Relaxed structures: amorphous SiO2/HfO2 with an oxide layer of 75% Nd and 25% Ta

Each slab has the added oxide between SiO2 below and HfO2 above. Learned potentials melted, quenched and relaxed it. DFT then relaxed only its middle, for up to 12 steps.

A slab (Hf24Nd6O110Si24Ta2), relaxed in r2SCAN:
166
Lattice="10.5 0 0 0 10.5 0 0 0 29" pbc="T T F"
O 6.755 5.609 5.022
O 3.919 6.022 5.013
O 9.316 6.219 5.03
O 10.026 8.776 5.029
O 8.464 3.611 5.197
O 1.366 6.71 5.195
O 8.96 0.891 5.412
Si 8.218 5.173 5.596
Si 10.4 7.28 5.597
O 2.693 2.35 5.71
Si 5.292 5.45 5.696
O 5.055 3.831 5.764
O 0.951 0.298 5.877
Si 9.948 10.167 5.879
Si 2.692 6.386 6.047
Si 8.991 2.382 6.116
O 4.995 1.237 6.404
Si 4.161 2.634 6.381
O 0.071 2.704 6.388
Si 1.38 1.749 6.475
O 3.12 7.67 6.941
O 5.299 9.043 7.015
O 2.547 5.173 7.14
O 5.401 6.365 7.063
O 8.339 5.241 7.215
O 10.437 7.407 7.228
O 9.418 9.768 7.378
Si 5.199 0.071 7.53
O 8.08 2.36 7.47
Si 4.609 7.704 7.598
O 3.86 3.095 7.903
O 1.715 1.569 8.038
O 6.625 0.3 8.238
Si 9.597 8.398 8.227
O 3.906 0.121 8.508
Si 3.162 4.442 8.468
O 8.208 7.57 8.497
Si 8.342 5.941 8.656
Si 7.622 1.47 8.796
Si 2.524 0.648 9.026
O 4.199 7.877 9.13
O 1.763 4.189 9.248
O 4.255 5.175 9.381
O 7.026 5.411 9.423
O 9.774 5.528 9.365
O 0.063 8.534 9.494
O 8.759 0.877 9.744
O 6.704 2.446 9.739
Si 0.392 4.574 10.076
Nd 2.149 8.021 10.127
Si 5.637 5.398 10.247
O 1.947 0.007 10.295
O 10.221 3.273 10.642
O 5.505 6.748 11.075
Si 6.328 2.737 11.284
O 5.687 4.212 11.327
O 1.129 5.458 11.299
Nd 9.616 1.471 11.674
O 5.079 1.778 11.731
O 7.598 2.66 12.317
O 2.182 8.421 12.358
O 6.943 8.59 12.416
Si 5.983 7.344 12.484
Si 1.498 4.717 12.745
O 1.496 3.053 12.753
O 3.957 10.352 13.027
Si 4.714 1.262 13.231
O 4.609 7.784 13.235
Si 3.432 8.86 13.29
O 2.833 5.342 13.352
O 6.543 6.091 13.425
O 0.248 5.104 13.704
O 8.954 7.126 13.854
O 8.737 0.896 13.998
O 3.639 2.256 14.017
O 6.054 1.289 14.071
Nd 0.724 7.499 14.08
Si 2.013 2.362 14.18
Nd 7.762 9.195 14.431
O 1.193 1.041 14.465
Si 7.818 6.156 14.458
Hf 7.567 2.58 14.575
O 8.388 4.658 14.784
O 2.854 8.688 14.809
O 10.205 9.307 14.823
Nd 3.892 4.808 15.322
O 1.796 3.484 15.369
Hf 10.038 0.591 15.632
O 9.58 2.635 15.598
Hf 10.398 4.424 15.602
O 6.051 3.761 15.738
O 7.341 6.951 15.795
O 5.595 9.601 15.759
O 1.213 6.172 15.966
O 4.347 6.842 16.249
O 7.169 1.712 16.367
Ta 4.07 8.758 16.362
O 8.357 10.051 16.539
O 2.925 10.181 17.018
Ta 6.277 2.918 17.577
O 10.101 4.986 17.608
Hf 6.795 10.401 17.635
O 0.088 0.736 17.721
Nd 6.273 6.28 17.691
O 5.126 1.318 17.831
O 4.804 4.31 17.768
Hf 1.097 6.468 17.928
O 0.033 8.263 17.989
O 5.413 8.587 17.99
O 2.655 7.952 18.176
O 7.496 4.225 18.313
Hf 1.423 9.767 18.309
O 7.558 1.612 18.715
O 2.369 5.305 18.714
O 8.025 6.622 19.241
O 8.039 9.706 19.155
Hf 9.334 1.097 19.392
O 2.763 2.675 19.45
Hf 9.152 4.797 19.383
Hf 3.814 4.364 19.549
Hf 9.207 8.181 19.539
Hf 4.038 1.208 19.554
Hf 4.144 8.363 19.572
O 2.763 10.049 19.745
O 9.979 2.956 19.855
O 0.02 6.383 19.912
O 4.927 6.453 19.867
O 5.326 2.88 19.985
O 0.036 9.933 20.011
O 5.299 9.994 20.049
O 4.053 1.181 21.627
O 9.303 1.186 21.625
O 4.056 4.682 21.627
O 9.306 4.687 21.626
O 4.058 8.187 21.63
O 9.31 8.18 21.628
O 1.327 1.181 21.82
O 6.577 1.182 21.824
O 1.331 4.682 21.823
O 6.581 4.683 21.821
O 1.336 8.181 21.821
O 6.583 8.18 21.823
Hf 0.213 2.932 22.108
Hf 5.463 2.933 22.111
Hf 0.215 6.433 22.111
Hf 5.467 6.431 22.112
Hf 0.216 9.93 22.108
Hf 5.464 9.93 22.112
Hf 2.799 1.18 23.21
Hf 8.048 1.182 23.209
Hf 2.799 4.679 23.211
Hf 8.05 4.682 23.211
Hf 2.802 8.18 23.212
Hf 8.053 8.181 23.211
O 1.65 2.929 23.637
O 4.09 2.931 23.579
O 6.9 2.933 23.638
O 9.341 2.934 23.577
O 1.652 6.432 23.641
O 4.093 6.429 23.581
O 6.903 6.431 23.64
O 9.344 6.431 23.583
O 1.651 9.93 23.637
O 4.093 9.932 23.585
O 6.902 9.93 23.638
O 9.342 9.934 23.576

A slab (Hf24Nd6O110Si24Ta2), relaxed in r2SCAN:
166
Lattice="10.5 0 0 0 10.5 0 0 0 30" pbc="T T F"
O 9.346 1.275 5.544
O 10.116 6.56 5.529
O 10.09 9.16 5.46
O 9.196 4.045 5.676
O 2.081 8.043 5.769
Si 0.441 7.893 6.041
O 7.469 5.895 6.21
Si 9.2 10.285 6.236
Si 9.087 5.543 6.321
O 7.614 9.796 6.332
O 4.703 9.292 6.36
O 5.853 1.203 6.526
Si 9.341 2.633 6.465
O 4.55 5.86 6.517
Si 3.198 8.731 6.842
Si 6.062 10.117 6.871
O 5.995 3.833 6.987
Si 6.083 5.442 6.983
O 8.076 2.392 7.445
O 0.166 2.857 7.367
O 2.293 9.936 7.436
Si 6.465 2.39 7.469
O 10.027 10.475 7.641
Si 3.392 6.002 7.718
O 0.282 7.858 7.683
O 1.754 5.787 7.784
O 9.614 5.577 7.898
O 3.493 7.612 7.994
Si 1.002 10.329 8.335
O 6.267 6.156 8.426
Si 0.398 6.431 8.493
O 6.15 9.936 8.488
O 3.85 4.76 8.688
O 1.461 1.271 8.917
Si 0.568 2.601 8.909
O 6.029 2.026 8.987
O 1.602 3.731 9.531
O 1.008 9.309 9.605
Si 6.167 0.556 9.703
O 9.828 2.664 9.911
Si 6.671 5.903 9.95
Si 3.009 4.293 10.027
O 0.276 6.449 10.052
O 7.66 0.511 10.38
O 6.737 4.422 10.436
O 4.944 0.226 10.737
O 8.101 6.522 10.678
O 5.825 7.094 10.806
O 3.893 3.265 10.881
O 2.636 5.71 10.955
Si 1.043 9.486 11.192
Nd 8.914 4.118 11.322
Si 1.146 6.356 11.412
O 10.096 10.156 11.571
O 2.38 10.27 11.649
Si 8.466 10.378 11.644
Si 7.216 7.474 11.708
O 7.849 8.894 11.757
O 1.216 7.953 11.908
Si 3.967 0.018 12.065
O 6.124 2.576 12.389
Si 4.537 2.953 12.379
O 0.375 5.359 12.378
Nd 4.421 6.534 12.786
O 8.009 0.691 12.949
O 3.954 1.467 12.892
O 6.743 6.933 13.14
O 4.488 9.389 13.074
O 4.158 4.243 13.238
O 8.457 3.234 13.291
Si 7.309 2.13 13.449
O 1.302 2.426 13.903
O 2.599 6.58 14.204
O 10.433 0.075 14.476
Nd 1.217 4.588 14.496
O 8.537 8.389 14.649
Nd 0.847 8.441 14.705
O 6.731 1.69 14.9
O 4.998 6.703 15.04
O 2.484 10.253 15.13
Ta 1.258 1.209 15.24
Ta 7 7.489 15.169
Nd 4.75 0.403 15.338
O 0.063 6.413 15.28
O 8.022 5.811 15.359
Si 3.483 6.509 15.613
O 6.328 9.323 15.673
Nd 8.544 10.442 15.837
O 2.84 2.229 16.196
O 9.989 4.19 16.191
Si 9.403 5.723 16.179
O 3.059 5.126 16.286
O 2.999 7.853 16.38
O 10.243 8.886 16.591
O 0.076 1.617 16.7
O 6.821 7.18 17.05
Hf 3.264 3.34 17.719
O 9.438 6.427 17.686
O 5.003 1.919 17.827
O 8.111 1.683 17.884
Hf 9.91 3.065 17.921
O 4.745 9.828 17.95
O 8.21 4.235 18.12
O 5.012 4.448 18.092
O 1.333 3.954 18.249
Hf 3.002 8.649 18.199
O 8.227 9.419 18.235
O 1.373 9.87 18.219
Hf 6.312 8.451 18.446
Hf 6.589 3.057 18.457
Hf 10.242 8.368 18.455
O 1.601 7.262 18.688
O 4.463 7.4 18.861
O 2.943 1.844 19.34
Hf 4.753 0.676 19.543
O 10.129 1.685 19.507
Hf 8.307 0.481 19.587
Hf 1.16 5.534 19.63
Hf 8.427 5.72 19.556
Hf 1.341 0.652 19.709
Hf 4.992 5.691 19.677
O 6.79 6.936 19.716
O 6.541 1.725 19.933
O 9.999 4.358 20.041
O 3.098 4.856 20.048
O 9.98 6.925 20.014
O 6.604 4.403 20.116
O 10.055 9.725 20.095
O 3.133 9.79 20.1
O 6.466 9.756 20.082
O 1.31 0.376 21.747
O 8.322 0.375 21.749
O 1.305 5.623 21.744
O 4.821 5.62 21.746
O 8.309 5.626 21.747
O 4.822 0.371 21.752
O 1.311 3.1 21.938
O 4.813 3.094 21.936
O 8.311 3.099 21.94
O 4.819 8.347 21.939
O 8.317 8.348 21.944
O 1.316 8.35 21.934
Hf 3.062 4.213 22.225
Hf 6.562 4.217 22.23
Hf 10.06 4.218 22.228
Hf 3.067 9.466 22.231
Hf 6.569 9.466 22.233
Hf 10.066 9.47 22.231
Hf 1.311 1.633 23.329
Hf 4.814 1.632 23.331
Hf 8.314 1.632 23.331
Hf 1.313 6.883 23.324
Hf 4.816 6.88 23.328
Hf 8.315 6.88 23.332
O 3.064 0.341 23.698
O 6.57 0.342 23.702
O 10.067 0.342 23.705
O 3.063 5.591 23.69
O 6.564 5.591 23.704
O 10.06 5.592 23.7
O 3.063 2.782 23.756
O 6.56 2.784 23.759
O 10.061 2.784 23.758
O 3.064 8.03 23.756
O 6.564 8.032 23.761
O 10.069 8.033 23.758

A slab (Hf24Nd6O110Si24Ta2), relaxed in r2SCAN:
166
Lattice="10.5 0 0 0 10.5 0 0 0 29" pbc="T T F"
O 8.869 8.301 5.151
O 10.175 5.834 5.272
O 0.759 0.532 5.409
O 6.502 7.397 5.399
O 6.655 10.052 5.401
O 6.299 2.237 5.538
O 0.396 3.266 5.454
O 8.28 4 5.553
O 0.887 8.255 5.713
Si 10.03 7.358 5.839
Si 7.415 8.677 5.796
Si 9.808 4.388 5.947
O 5.803 4.938 5.95
Si 6.811 3.659 6.144
Si 0.844 1.93 6.259
Si 6.358 0.833 6.383
Si 0.954 9.727 6.394
Si 6.037 6.415 6.594
O 2.39 1.992 6.822
O 4.859 0.7 7.099
O 2.43 9.941 7.062
O 4.779 7.23 7.236
O 7.738 0.859 7.281
O 9.678 7.114 7.402
O 7.6 8.695 7.438
O 10.159 9.803 7.417
Si 3.263 0.778 7.533
O 10.222 1.77 7.459
O 9.866 4.404 7.562
O 6.827 3.411 7.741
O 7.197 6.24 7.752
Si 9.21 0.554 7.928
Si 8.287 7.394 8.171
O 2.878 5.903 8.303
O 4.265 3.652 8.56
Si 3.914 7.117 8.579
O 1.632 3.72 8.873
Si 5.807 3.364 8.988
Si 0.152 4.377 8.955
O 3.156 1.006 9.092
Si 3.01 4.501 9.098
O 3.025 8.307 9.292
O 0.385 5.915 9.365
O 5.921 1.848 9.548
O 8.995 0.306 9.569
O 8.729 7.461 9.714
O 5.037 6.849 9.768
O 9.861 3.68 10.177
O 6.099 4.447 10.156
Si 10.123 6.874 10.404
Si 2.866 0.918 10.649
O 3.5 4.933 10.587
Si 5.02 5.528 10.758
O 0.773 7.923 10.806
Si 2.27 8.539 10.752
Si 5.827 1.144 10.986
O 1.927 10.146 10.964
O 6.79 10.303 11.025
Si 8.499 10.44 11.117
O 2.189 2.218 11.243
O 4.339 0.591 11.316
O 9.666 5.906 11.616
Si 9.812 4.274 11.709
O 8.977 9.103 11.857
O 3.187 8.24 12.033
O 6.287 2.224 12.079
O 8.669 1.193 12.155
O 5.426 5.998 12.211
O 8.445 3.768 12.356
Nd 5.566 8.353 12.359
O 0.607 3.834 12.586
Si 2.008 2.929 12.736
Si 7.78 2.377 12.873
O 3.274 3.823 13.018
O 7.369 7.862 13.666
O 1.854 1.759 13.849
Nd 5.345 4.027 13.803
Ta 9.395 8.333 13.787
O 4.767 9.829 13.948
Nd 2.248 9.932 13.888
O 0.058 6.917 13.998
O 0.029 9.737 14.024
O 7.275 2.611 14.334
O 5.323 6.085 15.127
O 8.485 5.561 15.26
Hf 10.495 5.366 15.505
Hf 7.181 6.973 15.544
O 4.367 3.285 15.599
O 8.848 8.319 15.63
O 2.09 5.262 15.681
Ta 4.913 10.239 15.814
O 3.042 0.3 15.926
O 2.727 8.184 15.885
O 10.418 3.451 16.015
O 6.021 1.059 16.231
Hf 3.65 6.326 16.227
O 5.768 8.544 16.218
Nd 2.326 2.656 16.264
Nd 5.764 3.177 17.414
O 10.421 5.597 17.505
O 4.308 5.027 17.631
O 7.374 7.034 17.623
O 0.749 10.233 17.633
Hf 2.462 9.092 17.668
Hf 9.687 3.527 17.939
O 7.797 4.299 17.917
Nd 9.495 8.56 17.859
O 4.408 9.946 17.873
O 7.533 9.724 18.036
O 3.915 7.467 18.145
O 3.682 2.162 18.184
Hf 5.933 8.49 18.334
O 0.963 2.603 18.5
O 1.252 7.74 18.536
O 9.081 1.729 18.635
Hf 0.56 0.83 19.296
O 6.113 1.801 19.253
Hf 7.656 5.791 19.327
Hf 7.664 0.584 19.445
Hf 4.322 0.837 19.408
Hf 4.296 5.854 19.44
Hf 0.558 6.095 19.441
O 9.264 7.088 19.588
O 5.989 7.085 19.727
O 2.422 10.308 19.709
O 9.561 4.56 19.834
O 5.883 4.608 19.879
O 2.388 5.171 19.862
O 9.507 10.04 19.903
O 5.872 9.848 19.953
O 0.669 0.664 21.536
O 4.173 0.66 21.535
O 7.677 0.663 21.54
O 0.673 5.915 21.548
O 4.175 5.91 21.545
O 7.68 5.912 21.544
O 0.676 3.388 21.744
O 4.172 3.384 21.734
O 7.678 3.386 21.739
O 0.677 8.635 21.736
O 4.178 8.633 21.73
O 7.681 8.635 21.734
Hf 2.425 4.502 22.032
Hf 5.925 4.501 22.025
Hf 9.427 4.504 22.032
Hf 2.427 9.75 22.016
Hf 5.929 9.751 22.019
Hf 9.428 9.754 22.022
Hf 0.674 1.912 23.126
Hf 4.173 1.912 23.121
Hf 7.675 1.915 23.126
Hf 0.677 7.168 23.131
Hf 4.178 7.166 23.126
Hf 7.68 7.167 23.127
O 2.423 0.619 23.487
O 5.924 0.62 23.492
O 9.425 0.622 23.497
O 5.922 3.061 23.549
O 2.427 5.873 23.502
O 5.93 5.871 23.497
O 9.427 5.874 23.506
O 2.43 8.316 23.549
O 5.928 8.313 23.547
O 2.427 3.061 23.559
O 9.424 3.063 23.558
O 9.428 8.318 23.554

A slab (Hf24Nd6O110Si24Ta2), relaxed in r2SCAN:
166
Lattice="10.5 0 0 0 10.5 0 0 0 29" pbc="T T F"
O 4.819 0.511 5.065
O 2.461 5.691 5.228
O 5.513 8.206 5.217
O 1.726 8.403 5.332
O 7.354 10.024 5.333
O 10.147 10.12 5.305
O 2.208 0.648 5.393
O 3.628 3.132 5.419
O 5.112 5.533 5.405
O 7.657 6.452 5.37
O 10.402 6.494 5.599
Si 3.611 1.467 5.741
Si 5.764 9.775 5.66
Si 3.704 4.766 5.831
Si 6.106 6.777 5.809
Si 1.202 9.896 5.811
Si 1.471 6.856 5.866
Si 8.765 9.824 6.149
Si 8.962 6.721 6.341
O 8.879 8.307 6.745
O 8.666 0.412 7.339
O 3.866 1.414 7.342
O 5.441 9.821 7.267
O 6.324 6.992 7.414
O 1.096 9.805 7.416
O 8.414 3.063 7.487
O 3.632 4.993 7.452
O 1.766 6.825 7.475
O 8.94 5.704 7.62
Si 7.987 1.631 8.136
Si 5.03 0.634 8.159
O 6.371 1.542 8.209
Si 3.048 6.274 8.297
Si 8.961 4.293 8.417
O 4.09 7.516 8.495
O 0.749 1.577 8.72
Si 1.123 0.029 8.833
O 0.04 3.918 8.777
Si 5.687 7.34 8.806
O 6.375 8.672 9.41
O 2.609 10.264 9.367
O 4.85 0.302 9.732
Si 0.675 2.827 9.738
O 2.593 5.713 9.74
O 8.214 1.491 9.782
O 8.341 4.409 9.924
O 6.046 6.176 9.91
O 0.116 9.969 9.971
O 0.934 7.607 10.173
O 2.108 3.019 10.442
Si 3.524 10.361 10.732
Si 1.487 6.225 10.827
Si 6.194 9.138 10.928
O 10.123 2.903 10.986
Si 0.799 8.953 11.027
O 0.202 5.327 11.086
Si 9.32 4.519 11.322
Si 7.742 1.294 11.354
Si 6.792 6.17 11.374
O 4.648 9.238 11.497
O 2.254 9.482 11.632
O 7.135 10.247 11.551
O 3.436 1.177 11.676
O 8.346 5.933 11.782
O 6.68 7.792 11.784
Si 2.552 2.52 11.94
O 6.679 2.218 12.155
O 2.181 6.545 12.216
O 9.077 1.105 12.261
O 5.819 5.437 12.423
O 10.475 8.856 12.389
O 1.182 1.986 12.749
O 3.389 3.621 12.717
Nd 4.172 7.123 12.72
Si 10.007 2.344 12.831
O 9.249 3.848 12.847
Nd 8.827 7.859 13.534
Nd 5.386 3.492 13.672
Nd 1.482 9.995 13.937
O 3.991 1.371 14.275
O 9.844 1.948 14.443
O 6.667 8.026 14.414
O 3.822 8.797 14.447
Nd 5.678 10.168 14.417
O 3.86 6.029 14.755
O 9.808 9.562 14.943
O 1.591 7.907 15.125
O 8.831 6.842 15.624
O 6.428 4.746 15.687
Ta 3.3 7.379 15.805
O 7.229 0.651 15.861
O 1.673 0.801 15.873
Hf 9.227 0.802 15.864
Hf 6.881 6.616 15.874
Ta 3.453 1.611 16.058
O 4.564 3.162 16.214
O 4.664 0.282 16.538
O 5.118 7.638 16.67
Nd 0.09 7.922 16.859
O 9.881 2.003 17.444
O 2.393 6.633 17.372
O 9.844 9.966 17.55
O 2.389 2.288 17.727
O 7.353 2.571 17.709
Hf 5.913 3.997 17.668
O 1.952 9.517 17.841
Hf 6.291 0.719 17.881
O 6.93 6.133 17.915
O 7.317 9.366 17.871
Hf 0.926 0.797 18.124
Hf 5.89 8.046 18.543
O 5.063 2.193 18.651
O 4.277 4.63 18.738
O 9.514 7.595 18.933
O 4.968 9.854 18.884
O 9.624 4.379 19.113
Hf 8.772 2.566 19.22
Hf 2.842 6.032 19.292
Hf 8.78 9.557 19.347
Hf 3.324 2.78 19.404
Hf 8.43 5.894 19.434
Hf 3.098 9.308 19.431
O 4.26 7.485 19.473
O 7.394 0.733 19.681
O 10.003 0.789 19.691
O 2.278 0.79 19.808
O 7.135 4.222 19.788
O 1.989 4.27 19.88
O 1.82 7.729 19.912
O 7.239 7.776 19.975
O 3.17 2.495 21.498
O 8.423 2.496 21.516
O 3.165 5.994 21.498
O 8.418 5.999 21.516
O 3.171 9.508 21.5
O 8.427 9.505 21.517
O 0.64 2.496 21.703
O 5.897 2.498 21.709
O 0.638 5.995 21.699
O 5.892 5.999 21.702
O 0.643 9.497 21.704
O 5.898 9.501 21.708
Hf 1.758 0.748 21.985
Hf 7.012 0.749 22.002
Hf 1.754 4.246 21.982
Hf 7.008 4.248 21.998
Hf 1.752 7.746 21.981
Hf 7.007 7.749 21.999
Hf 4.417 2.497 23.089
Hf 9.674 2.493 23.099
Hf 4.416 5.997 23.087
Hf 9.672 5.994 23.098
Hf 4.42 9.501 23.087
Hf 9.677 9.496 23.099
O 3.123 7.75 23.45
O 0.324 0.745 23.519
O 5.567 0.748 23.521
O 8.381 0.748 23.478
O 3.126 0.752 23.46
O 0.319 4.244 23.517
O 3.123 4.249 23.456
O 8.376 4.247 23.472
O 5.563 4.25 23.517
O 0.32 7.742 23.515
O 5.562 7.748 23.518
O 8.377 7.748 23.473

A slab (Hf24Nd6O110Si24Ta2), relaxed in r2SCAN:
166
Lattice="10.5 0 0 0 10.5 0 0 0 30" pbc="T T F"
O 3.032 5.545 5.487
O 1.016 7.548 5.521
O 3.666 2.724 5.564
O 10.329 9.98 5.712
O 8.821 7.913 5.788
O 4.324 0.111 5.948
O 6.169 8.656 5.912
O 1.853 0.997 6.095
O 3.54 8.05 6.149
O 9.912 2.078 6.208
O 6.963 6.157 6.152
Si 2.386 6.914 6.169
Si 10.304 8.427 6.19
Si 3.625 4.202 6.253
Si 3.38 1.358 6.415
Si 0.332 0.782 6.531
Si 7.364 7.682 6.455
Si 4.714 9.126 6.493
O 7.902 3.769 6.64
O 5.187 4.408 6.621
O 10.488 4.592 6.932
Si 6.7 4.818 6.998
Si 9.413 3.357 7.076
O 2.556 3.998 7.477
O 1.871 6.428 7.653
O 10.494 8.426 7.821
Si 1.29 4.928 7.888
O 3.558 1.579 8.022
O 0.295 0.471 8.134
O 7.48 7.823 8.055
O 4.841 9.188 8.094
O 9.469 2.91 8.636
O 6.757 5.049 8.609
Si 6.067 8.325 8.84
Si 10.331 9.633 8.91
O 4.723 3.605 9.236
O 5.067 7.097 9.249
O 0.959 4.517 9.39
Si 3.985 2.082 9.488
O 8.942 9.38 9.713
Si 10.057 3.831 9.845
O 9.022 5.038 9.848
Si 7.52 5.488 9.971
O 6.443 9.328 10.033
O 0.986 9.604 10.027
O 4.849 0.865 10.179
O 2.333 7.153 10.214
O 7.596 7.047 10.441
Si 3.92 7.214 10.41
O 2.804 2.179 10.701
Si 5.037 4.406 10.745
O 10.18 7.305 10.673
Si 8.796 8.132 10.777
O 6.616 4.626 11.005
Si 5.293 9.993 10.951
O 4.257 5.784 11.129
O 4.179 8.719 11.117
O 10.329 3.24 11.323
Si 1.125 6.998 11.317
Nd 1.644 10.386 11.9
O 4.607 3.439 12.005
O 1.266 5.51 11.953
O 8.438 8.749 12.24
Si 3.2 2.648 12.281
O 9.355 5.368 12.427
O 5.793 10.267 12.422
Si 0.274 4.334 12.524
O 1.377 8.029 12.526
O 10.245 0.113 12.994
O 1.914 3.328 12.981
O 3.673 1.43 13.241
O 6.92 6.437 13.436
Si 9.059 9.677 13.469
O 7.57 3.511 13.726
Nd 6.291 1.706 13.845
Ta 8.207 5.21 13.866
O 2.637 9.611 13.88
Nd 5.989 8.422 13.973
O 10.407 4.051 14.104
O 7.8 10.376 14.217
O 9.658 8.499 14.512
Nd 1.682 7.71 14.772
O 2.27 5.521 15.07
O 4.179 7.443 15.103
Ta 3.247 0.234 15.164
O 5.115 10.485 15.211
Hf 1.493 3.62 15.316
O 2.216 1.733 15.487
O 8.907 6.134 15.469
O 5.769 4.792 15.634
Si 8.878 7.728 15.775
Hf 4.161 5.686 16.022
O 7.393 8.329 15.966
O 6.692 2.028 16.125
O 2.721 9.473 16.512
O 3.174 3.918 16.749
O 0.177 3.408 16.762
O 9.971 8.041 16.946
Nd 6.769 10.487 16.954
Nd 6.489 3.736 17.555
O 4.595 5.692 18.11
O 4.733 0.161 18.212
O 1.176 0.071 18.442
O 8.472 4.794 18.424
O 1.292 5.364 18.423
O 8.607 10.188 18.375
Hf 10.308 3.914 18.577
Hf 10.248 9.041 18.641
Hf 3.046 9.532 18.556
Hf 3.114 4.196 18.694
O 6.889 1.818 18.95
O 1.603 8.107 18.962
O 4.601 3 19.236
O 1.685 2.947 19.322
O 6.842 7.363 19.334
O 9.777 2.24 19.645
O 4.114 8.23 19.576
Hf 5.071 1.18 19.89
Hf 5.088 6.605 19.909
O 9.8 7.518 19.866
Hf 8.305 0.857 19.964
Hf 1.113 1.224 20.04
Hf 8.226 6.129 19.95
Hf 1.178 6.49 20.039
O 3.067 0.302 20.314
O 3.083 5.466 20.416
O 6.548 5.108 20.539
O 10.16 5.077 20.493
O 10.114 10.294 20.526
O 6.569 10.435 20.574
O 1.334 1.129 22.138
O 4.841 1.131 22.133
O 8.344 1.125 22.142
O 1.33 6.377 22.138
O 4.84 6.376 22.134
O 8.336 6.376 22.138
O 8.335 3.848 22.327
O 1.335 3.852 22.327
O 4.838 3.855 22.327
O 1.339 9.104 22.33
O 4.843 9.106 22.318
O 8.345 9.101 22.329
Hf 3.085 4.972 22.62
Hf 6.589 4.973 22.621
Hf 10.084 4.971 22.62
Hf 3.092 10.224 22.616
Hf 6.595 10.224 22.616
Hf 10.091 10.224 22.627
Hf 1.337 2.388 23.719
Hf 4.839 2.389 23.716
Hf 8.337 2.387 23.723
Hf 1.336 7.638 23.719
Hf 4.838 7.641 23.711
Hf 8.338 7.636 23.72
O 3.093 1.1 24.084
O 6.589 1.1 24.086
O 10.092 1.099 24.099
O 3.086 3.541 24.147
O 10.085 3.539 24.148
O 10.086 6.347 24.09
O 3.086 6.352 24.084
O 6.589 6.351 24.09
O 3.092 8.791 24.141
O 6.587 8.792 24.142
O 6.586 3.542 24.151
O 10.089 8.789 24.155
